Relaxed surfaces of ZrTa2S6 (C2/m)

Miller indices refer to the conventional cell with roughly a = 17.9 Å, b = 3.5 Å, c = 5.9 Å, beta = 90.3°. A slab's termination, or an adsorbate's site, needn't be the most stable one. Unless it was free, the lattice is the bulk crystal's, which may come from another functional.

A (001) slab (18 S, 6 Ta and 3 Zr atoms), relaxed in r2SCAN+rVV10:
27
Lattice="3.4493 0 0 1.7246 9.0072 0 0 0 29.8483" pbc="T T F"
S 3.449 2.092 7.515
S 1.725 4.996 7.499
S 3.449 7.916 7.483
Zr 0 0.001 9
Ta 1.725 3.053 9.009
Ta 3.449 5.959 9
S 1.725 1.093 10.518
S 3.449 4.016 10.507
S 1.725 6.921 10.489
S 3.449 2.107 13.442
S 1.725 5.008 13.415
S 3.449 7.93 13.407
Zr 3.449 0.015 14.924
Ta 1.725 3.073 14.931
Ta 3.449 5.965 14.917
S 1.725 1.107 16.441
S 3.449 4.03 16.433
S 1.725 6.931 16.407
S 1.725 5.021 19.341
S 3.449 7.945 19.33
S 3.449 2.117 19.359
Zr 3.449 0.03 20.848
Ta 1.725 3.079 20.848
Ta 3.449 5.985 20.839
S 3.449 4.042 22.349
S 1.725 6.946 22.334
S 1.725 1.121 22.366
